Crystal record: Ta5Nb3AlGaGe2 (P1)

Ta5Nb3AlGaGe2 was built from Ta4AlGe (I422; itself a constructed crystal) by replacing 50% of the Al by Ga in an ordered pattern, then replacing 37.5% of the Ta by Nb in an ordered pattern.

The geometry is from r2SCAN (our DFT code, 500 eV cutoff). Values from the hybrid HSE06 (our DFT code) and PBEsol (our DFT code) follow a separate relaxation.

Computing times, on virtual CPUs of a shared AMD EPYC server
Method | k-points | One run
r2SCAN (our DFT code) | 6×5×5 | 2.3 min on 2 CPUs
PBEsol (our DFT code) | 6×5×5 | 2.6 min on 1 CPU
HSE06 (our DFT code) | 6×5×5 | 2.7 min on 6 CPUs
One run is the wall time to compute the 12-atom cell from scratch, at fixed geometry with those k-points, plus any analysis of its bands, orbitals and charges, which differs between methods.

HSE06 tends to make a metal's bands too wide and its moments too large, so a GGA is often nearer to measurement. The density of states is a broadened average over interpolated bands, and can be 20% or more from the value at the Fermi level itself.

The crystal is triclinic (P1). Its primitive cell in fractional coordinates:
a, b, c = 5.15, 6.276, 6.274 Å; α, β, γ = 90.02°, 89.99°, 89.98°
Ga 0.9998 0.0002 0.9991
Al 0.5003 0.5009 0.4981
Ge 0.5001 0 0.9996
Ge 0.0001 0.5004 0.499
Nb 0.7504 0.6615 0.1571
Nb 0.7499 0.8417 0.661
Nb 0.2497 0.3374 0.1579
Ta 0.2505 0.1589 0.6598
Ta 0.7499 0.1551 0.3428
Ta 0.2503 0.6576 0.8431
Ta 0.7494 0.3416 0.8423
Ta 0.2495 0.8445 0.3402

At 0 K, r2SCAN finds no imaginary vibration at the zone centre.

Property | r2SCAN | HSE06 | PBEsol
Formation energy (eV/atom) | −0.344 | −0.395 | −0.318
Volume per atom (Å³) | 16.90 | 16.83 | 16.61
Bulk modulus (GPa) | n/a | n/a | 199
Density of states within 0.4 eV of E_F (states/eV per atom) | 0.59 | 0.47 | 0.64
Shear modulus (GPa) | n/a | n/a | 115
Debye temperature from elasticity (K) | n/a | n/a | 404

It has no band gap in r2SCAN, and the states at the Fermi level are mainly Ta d and Nb d. It has none in HSE06 either. VdW-DF2 in the program VASP disagrees on the formation energy, giving −0.136 eV/atom.